Relaxed structures from a DFT study of Al(Me-amd)(C2H5)2 adsorbed on Al/Co-terminated CoAl(110)

They can include metastable forms and reference structures, such as a clean host or a free molecule. Learned potentials proposed many of the starting structures, and made any amorphous part.

A slab (Al57C8Co56H19N2), relaxed in rev-vdW-DF2 with the first 56 atoms held:
142
Lattice="13.9062 0 0 -4.6354 11.472 0 0 0 25" pbc="T T F"
Al 0 0 6
Al 6.953 0 6
Co 4.635 0.819 6
Co 11.589 0.819 6
Al 2.318 1.639 6
Al 9.271 1.639 6
Co 0 2.458 6
Co 6.953 2.458 6
Al 4.635 3.278 6
Al 11.589 3.278 6
Co 2.318 4.097 6
Co 9.271 4.097 6
Al 0 4.917 6
Al 6.953 4.917 6
Co -2.318 5.736 6
Co 4.635 5.736 6
Al 2.318 6.555 6
Al 9.271 6.555 6
Co 0 7.375 6
Co 6.953 7.375 6
Al -2.318 8.194 6
Al 4.635 8.194 6
Co 2.318 9.014 6
Co 9.271 9.014 6
Al 0 9.833 6
Al 6.953 9.833 6
Co -2.318 10.653 6
Co 4.635 10.653 6
Al 3.477 0 8.007
Al 10.43 0 8.007
Co 1.159 0.819 8.007
Co 8.112 0.819 8.007
Al 5.794 1.639 8.007
Al 12.747 1.639 8.007
Co 3.477 2.458 8.007
Co 10.43 2.458 8.007
Al 1.159 3.278 8.007
Al 8.112 3.278 8.007
Co -1.159 4.097 8.007
Co 5.794 4.097 8.007
Al 3.477 4.917 8.007
Al 10.43 4.917 8.007
Co 1.159 5.736 8.007
Co 8.112 5.736 8.007
Al -1.159 6.555 8.007
Al 5.794 6.555 8.007
Co 3.477 7.375 8.007
Co 10.43 7.375 8.007
Al 1.159 8.194 8.007
Al 8.112 8.194 8.007
Co -1.159 9.014 8.007
Co 5.794 9.014 8.007
Al -3.477 9.833 8.007
Al 3.477 9.833 8.007
Co 1.159 10.653 8.007
Co 8.112 10.653 8.007
Al 13.905 -0.001 10.011
Co 4.63 0.821 9.989
Co 11.59 0.817 9.991
Al 2.308 1.63 10.012
Al 9.272 1.644 10.008
Co -0.001 2.456 9.994
Co 6.942 2.482 10.007
Al 4.637 3.286 10.028
Al 11.584 3.274 10.017
Co 2.319 4.088 9.996
Co 9.264 4.1 9.985
Al 0 4.913 10.013
Co -2.317 5.736 10
Co 4.651 5.738 10.031
Al 2.313 6.558 10.007
Al 9.287 6.563 9.997
Co 0.003 7.372 9.994
Co 6.948 7.359 10.008
Al -2.312 8.191 10.02
Al 4.639 8.199 10.002
Co 2.317 9.016 9.988
Co 9.278 9.009 9.997
Al 0.004 9.83 10.005
Al 6.958 9.832 10.007
Co -2.316 10.648 9.986
Co 4.637 10.66 9.988
Al 2.323 11.471 10.014
Al 6.935 4.911 10.071
Co 1.145 0.806 11.94
Co 8.141 0.833 11.936
Co 3.468 2.426 11.926
Co 10.418 2.443 11.936
Co -1.16 4.093 11.937
Co 1.152 5.727 11.943
Co 8.181 5.759 11.929
Co 3.493 7.383 11.907
Co -1.133 9.01 11.929
Co 5.796 9.017 11.911
Co 1.154 10.626 11.935
Co 8.123 10.647 11.937
Al 5.836 1.574 12.047
Co 10.443 7.365 11.961
Al 12.739 1.633 12.134
Al 1.147 3.269 12.121
Al 8.109 3.311 12.129
Co 5.719 4.024 12.109
Al 10.428 4.893 12.125
Al 3.434 4.952 12.061
Al -1.144 6.545 12.114
Al 1.179 8.178 12.135
Al 8.108 8.19 12.097
Al -3.47 9.833 12.103
Al 3.477 9.845 12.112
Al -1.165 11.447 12.102
Al 5.808 11.461 12.131
Al 5.842 6.545 12.29
H 3.813 2.478 13.839
N 5.061 4.203 14.004
H 10.555 7.567 14.035
Al 7.961 5.876 14.321
N 5.841 6.364 14.328
H 5.992 8.455 14.434
C 4.444 3.01 14.595
H 10.099 3.538 14.837
C 5.225 5.237 14.817
H 5.213 2.291 14.928
H 7.545 3.35 14.974
C 5.585 7.633 15.048
C 10.293 7.498 15.129
H 8.332 8.394 15.063
H 4.505 7.811 15.16
C 8.782 7.42 15.327
H 3.761 3.236 15.425
C 8.087 4.197 15.435
H 10.823 6.606 15.498
H -3.145 8.388 15.583
C 9.527 3.767 15.754
H 6.081 7.672 16.029
H 10.079 4.555 16.291
C 4.767 5.209 16.252
H 3.671 5.314 16.312
H 9.567 2.859 16.379
H 7.56 4.408 16.388
H 8.56 7.267 16.402
H 5.046 4.267 16.739
H 5.213 6.028 16.822

A slab (Al57C8Co56H19N2), relaxed in rev-vdW-DF2 with the first 56 atoms held:
142
Lattice="13.9062 0 0 -4.6354 11.472 0 0 0 25" pbc="T T F"
Al 0 0 6
Al 6.953 0 6
Co 4.635 0.819 6
Co 11.589 0.819 6
Al 2.318 1.639 6
Al 9.271 1.639 6
Co 0 2.458 6
Co 6.953 2.458 6
Al 4.635 3.278 6
Al 11.589 3.278 6
Co 2.318 4.097 6
Co 9.271 4.097 6
Al 0 4.917 6
Al 6.953 4.917 6
Co -2.318 5.736 6
Co 4.635 5.736 6
Al 2.318 6.555 6
Al 9.271 6.555 6
Co 0 7.375 6
Co 6.953 7.375 6
Al -2.318 8.194 6
Al 4.635 8.194 6
Co 2.318 9.014 6
Co 9.271 9.014 6
Al 0 9.833 6
Al 6.953 9.833 6
Co -2.318 10.653 6
Co 4.635 10.653 6
Al 3.477 0 8.007
Al 10.43 0 8.007
Co 1.159 0.819 8.007
Co 8.112 0.819 8.007
Al 5.794 1.639 8.007
Al 12.747 1.639 8.007
Co 3.477 2.458 8.007
Co 10.43 2.458 8.007
Al 1.159 3.278 8.007
Al 8.112 3.278 8.007
Co -1.159 4.097 8.007
Co 5.794 4.097 8.007
Al 3.477 4.917 8.007
Al 10.43 4.917 8.007
Co 1.159 5.736 8.007
Co 8.112 5.736 8.007
Al -1.159 6.555 8.007
Al 5.794 6.555 8.007
Co 3.477 7.375 8.007
Co 10.43 7.375 8.007
Al 1.159 8.194 8.007
Al 8.112 8.194 8.007
Co -1.159 9.014 8.007
Co 5.794 9.014 8.007
Al -3.477 9.833 8.007
Al 3.477 9.833 8.007
Co 1.159 10.653 8.007
Co 8.112 10.653 8.007
Al 0.003 -0.001 10.01
Co 4.649 0.822 10.01
Co 11.593 0.823 9.985
Al 2.318 1.636 10.002
Al 9.263 1.638 10.041
Co 6.95 2.441 10.034
Co 0.003 2.457 9.99
Al 4.634 3.277 10.007
Al 11.599 3.281 10.006
Co 2.314 4.1 9.986
Co 9.28 4.096 9.988
Al 0.001 4.916 10.014
Al 6.957 4.921 10.007
Co 4.636 5.738 9.986
Co 11.587 5.735 9.992
Al 2.319 6.558 10.015
Al 9.269 6.555 10.012
Co -0.001 7.372 9.997
Co 6.952 7.375 9.995
Al -2.319 8.19 10.018
Al 4.631 8.195 10.01
Co 2.315 9.021 9.986
Co 9.271 9.012 9.994
Al -0.014 9.821 9.99
Al 6.954 9.828 10.013
Co -2.316 10.648 9.995
Co 4.618 10.671 10.006
Al 6.962 0.012 10.074
Co 1.172 0.811 11.933
Co 3.463 2.455 11.908
Co 10.476 2.472 11.923
Co -1.152 4.093 11.939
Co 5.803 4.094 11.909
Co 1.16 5.732 11.938
Co 8.117 5.744 11.944
Co 3.488 7.373 11.936
Co 10.419 7.367 11.934
Co -1.15 8.998 11.944
Co 5.777 9.003 11.934
Co 1.098 10.589 11.926
Co 8.13 10.648 11.936
Al 5.837 11.441 12.038
Co 8.174 0.835 12.143
Al 12.778 1.632 12.121
Al 1.16 3.275 12.126
Al 8.126 3.316 12.062
Al 3.479 4.918 12.104
Al 10.436 4.922 12.133
Al -1.158 6.542 12.119
Al 5.798 6.543 12.134
Al 1.174 8.179 12.135
Al 8.102 8.196 12.136
Al -3.473 9.829 12.116
Al 3.447 9.831 12.12
Al -1.156 11.468 12.108
Al 5.784 1.598 12.277
N 8.197 1.29 14.097
N 5.905 1.569 14.325
Al 0.886 10.919 14.317
H 10.194 1.969 14.417
H -1.449 8.905 14.357
H 9.947 0.203 14.512
H 3.875 2.081 14.473
C 9.5 1.178 14.764
C 7.184 1.741 14.816
H 4.97 3.397 14.931
H 3.311 10.115 14.934
H -1.682 11.408 14.91
C 4.816 2.309 14.999
H 2.094 8.884 15.196
C -0.859 10.792 15.314
C -1.297 9.326 15.379
C 2.306 9.958 15.368
H 9.426 1.21 15.859
H 6.871 3.506 15.945
H -0.542 8.686 15.864
H -2.253 9.178 15.91
H 4.701 2.011 16.053
C 7.345 2.522 16.092
H -0.685 11.174 16.34
H 8.387 2.701 16.36
H 6.832 2.042 16.938
C 2.335 10.232 16.879
H 2.636 11.268 17.103
H 1.345 10.08 17.339
H 3.043 9.574 17.411

A slab (Al57C8Co56H19N2), relaxed in rev-vdW-DF2 with the first 56 atoms held:
142
Lattice="13.9062 0 0 -4.6354 11.472 0 0 0 25" pbc="T T F"
Al 0 0 6
Al 6.953 0 6
Co 4.635 0.819 6
Co 11.589 0.819 6
Al 2.318 1.639 6
Al 9.271 1.639 6
Co 0 2.458 6
Co 6.953 2.458 6
Al 4.635 3.278 6
Al 11.589 3.278 6
Co 2.318 4.097 6
Co 9.271 4.097 6
Al 0 4.917 6
Al 6.953 4.917 6
Co -2.318 5.736 6
Co 4.635 5.736 6
Al 2.318 6.555 6
Al 9.271 6.555 6
Co 0 7.375 6
Co 6.953 7.375 6
Al -2.318 8.194 6
Al 4.635 8.194 6
Co 2.318 9.014 6
Co 9.271 9.014 6
Al 0 9.833 6
Al 6.953 9.833 6
Co -2.318 10.653 6
Co 4.635 10.653 6
Al 3.477 0 8.007
Al 10.43 0 8.007
Co 1.159 0.819 8.007
Co 8.112 0.819 8.007
Al 5.794 1.639 8.007
Al 12.747 1.639 8.007
Co 3.477 2.458 8.007
Co 10.43 2.458 8.007
Al 1.159 3.278 8.007
Al 8.112 3.278 8.007
Co -1.159 4.097 8.007
Co 5.794 4.097 8.007
Al 3.477 4.917 8.007
Al 10.43 4.917 8.007
Co 1.159 5.736 8.007
Co 8.112 5.736 8.007
Al -1.159 6.555 8.007
Al 5.794 6.555 8.007
Co 3.477 7.375 8.007
Co 10.43 7.375 8.007
Al 1.159 8.194 8.007
Al 8.112 8.194 8.007
Co -1.159 9.014 8.007
Co 5.794 9.014 8.007
Al -3.477 9.833 8.007
Al 3.477 9.833 8.007
Co 1.159 10.653 8.007
Co 8.112 10.653 8.007
Al 0.005 0 10.007
Co 4.637 0.814 9.987
Co 11.589 0.827 9.987
Al 2.317 1.638 10.011
Al 9.276 1.637 10.014
Co 0.002 2.456 9.991
Co 6.948 2.459 9.989
Al 4.626 3.268 10.013
Al 11.59 3.283 10.008
Co 2.317 4.095 9.994
Co 9.26 4.121 10.007
Al -0.004 4.913 10.017
Al 6.957 4.925 10.031
Co 4.637 5.726 9.995
Co 11.582 5.74 9.986
Al 2.317 6.551 10.014
Co 0.002 7.372 9.998
Co 6.969 7.376 10.031
Al -2.302 8.203 9.993
Al 4.631 8.195 10.007
Co 2.32 9.01 9.994
Co 9.265 9.001 10.009
Al 0.005 9.829 10.018
Al 6.956 9.838 10.002
Co -2.312 10.649 9.996
Co 4.634 10.655 9.988
Al 2.32 11.468 10.006
Al 9.254 6.551 10.072
Co 1.17 0.814 11.936
Co 8.107 0.794 11.935
Co 3.464 2.443 11.941
Co 10.458 2.47 11.935
Co -1.167 4.083 11.935
Co 5.785 4.065 11.929
Co 1.158 5.73 11.938
Co 3.47 7.366 11.943
Co 10.504 7.406 11.928
Co 5.808 9.019 11.906
Co 1.181 10.645 11.931
Co 8.114 10.657 11.91
Al 8.152 3.215 12.044
Co -1.148 8.999 11.95
Al 10.43 0.01 12.11
Al 5.788 1.612 12.104
Al 12.762 1.629 12.129
Al 1.152 3.272 12.135
Al 3.466 4.907 12.123
Al 10.432 4.948 12.128
Co 8.048 5.668 12.116
Al -1.156 6.531 12.132
Al 5.754 6.586 12.06
Al 1.17 8.183 12.119
Al -3.477 9.832 12.104
Al 3.495 9.817 12.135
Al -1.152 11.467 12.109
Al 8.159 8.184 12.289
H 6.149 4.145 13.873
N 7.428 5.841 14.02
H -0.962 9.215 14.218
Al 10.296 7.638 14.319
N 8.161 8.022 14.329
H 8.27 10.117 14.417
C 6.837 4.634 14.608
C 7.566 6.884 14.825
H 7.617 3.894 14.859
H -3.214 10.21 14.942
C 7.865 9.294 15.03
H 9.87 5.19 15.148
H 11.577 5.555 15.059
H 6.778 9.452 15.116
C -2.868 9.227 15.31
C -1.34 9.174 15.27
C 10.611 5.97 15.405
H 6.217 4.83 15.492
H -0.939 8.238 15.696
H -0.852 10.016 15.79
H 8.338 9.355 16.021
H 5.986 6.906 16.295
C 7.088 6.863 16.254
H -3.213 9.164 16.36
H 7.412 5.95 16.769
H 7.475 7.719 16.813
C 10.672 6.176 16.927
H -2.433 6.878 17.204
H 9.737 6.592 17.333
H 10.867 5.235 17.47

A slab (Al57C8Co56H19N2), relaxed in rev-vdW-DF2 with the first 56 atoms held:
142
Lattice="13.9062 0 0 -4.6354 11.472 0 0 0 25" pbc="T T F"
Al 0 0 6
Al 6.953 0 6
Co 4.635 0.819 6
Co 11.589 0.819 6
Al 2.318 1.639 6
Al 9.271 1.639 6
Co 0 2.458 6
Co 6.953 2.458 6
Al 4.635 3.278 6
Al 11.589 3.278 6
Co 2.318 4.097 6
Co 9.271 4.097 6
Al 0 4.917 6
Al 6.953 4.917 6
Co -2.318 5.736 6
Co 4.635 5.736 6
Al 2.318 6.555 6
Al 9.271 6.555 6
Co 0 7.375 6
Co 6.953 7.375 6
Al -2.318 8.194 6
Al 4.635 8.194 6
Co 2.318 9.014 6
Co 9.271 9.014 6
Al 0 9.833 6
Al 6.953 9.833 6
Co -2.318 10.653 6
Co 4.635 10.653 6
Al 3.477 0 8.007
Al 10.43 0 8.007
Co 1.159 0.819 8.007
Co 8.112 0.819 8.007
Al 5.794 1.639 8.007
Al 12.747 1.639 8.007
Co 3.477 2.458 8.007
Co 10.43 2.458 8.007
Al 1.159 3.278 8.007
Al 8.112 3.278 8.007
Co -1.159 4.097 8.007
Co 5.794 4.097 8.007
Al 3.477 4.917 8.007
Al 10.43 4.917 8.007
Co 1.159 5.736 8.007
Co 8.112 5.736 8.007
Al -1.159 6.555 8.007
Al 5.794 6.555 8.007
Co 3.477 7.375 8.007
Co 10.43 7.375 8.007
Al 1.159 8.194 8.007
Al 8.112 8.194 8.007
Co -1.159 9.014 8.007
Co 5.794 9.014 8.007
Al -3.477 9.833 8.007
Al 3.477 9.833 8.007
Co 1.159 10.653 8.007
Co 8.112 10.653 8.007
Al 6.956 0.003 10.016
Co 4.636 0.821 9.993
Co 11.6 0.795 10.007
Al 2.327 1.649 10.014
Al 9.271 1.634 10.008
Co 0.005 2.458 9.989
Co 6.952 2.459 9.991
Al 4.636 3.279 10.011
Al 11.584 3.279 10.014
Co 2.318 4.103 9.99
Co 9.27 4.09 9.988
Al 0 4.922 10.009
Al 6.949 4.916 10.007
Co -2.316 5.733 9.988
Co 4.63 5.737 9.993
Al 2.313 6.559 10.02
Al 9.269 6.551 10.002
Co -0.001 7.379 9.997
Co 6.96 7.389 10.011
Al -2.313 8.193 10.008
Al 4.619 8.185 9.981
Co 2.314 9.018 9.995
Co 9.255 9.013 10.031
Al 0 9.836 10.012
Co 4.641 10.649 9.987
Co -2.318 10.662 9.995
Al 9.269 11.464 10.032
Al 6.97 9.837 10.075
Co 8.124 0.833 11.935
Co 1.171 0.852 11.929
Co 10.402 2.443 11.936
Co 3.491 2.477 11.941
Co -1.153 4.122 11.935
Co 5.782 4.097 11.935
Co 1.143 5.746 11.938
Co 8.111 5.731 11.91
Co 3.478 7.395 11.934
Co 10.415 7.37 11.908
Co -1.147 9.023 11.943
Co 5.703 8.975 11.922
Co 1.154 10.655 11.935
Al 12.709 1.7 12.045
Al 3.486 0.012 12.125
Al 5.801 1.641 12.132
Al 1.167 3.305 12.107
Al 8.099 3.287 12.13
Al 3.47 4.933 12.13
Al 10.431 4.905 12.11
Al 5.793 6.547 12.093
Al -1.175 6.572 12.134
Al 1.16 8.2 12.136
Al -3.434 9.804 12.062
Al 3.466 9.855 12.126
Co 8.177 10.719 12.116
Al 5.795 11.435 12.127
Al 8.057 8.207 12.288
H 0.744 0.768 13.912
N 8.742 10.547 14.034
N 8.007 8.362 14.315
Al 5.855 8.751 14.322
H 7.927 6.265 14.386
C 0.054 0.277 14.639
H 3.705 11.151 14.715
C 8.575 9.505 14.833
H 13.176 1.013 14.888
H 5.477 6.213 14.973
C 8.314 7.089 15.01
H 4.011 7.163 14.972
H 6.203 11.282 15.04
H 9.402 6.946 15.106
C 5.067 7.184 15.312
C 5.644 10.415 15.439
H 0.662 0.071 15.529
C 4.175 10.806 15.655
H 7.834 7.013 15.996
H 3.569 9.96 16.02
C 8.969 9.535 16.287
H 8.692 0.158 16.378
H 10.065 9.466 16.397
H 6.103 10.185 16.421
C 5.105 7.263 16.846
H 8.525 8.697 16.83
H 8.636 10.463 16.769
H 6.136 7.262 17.241
H 4.63 8.184 17.216
H 4.586 6.414 17.323
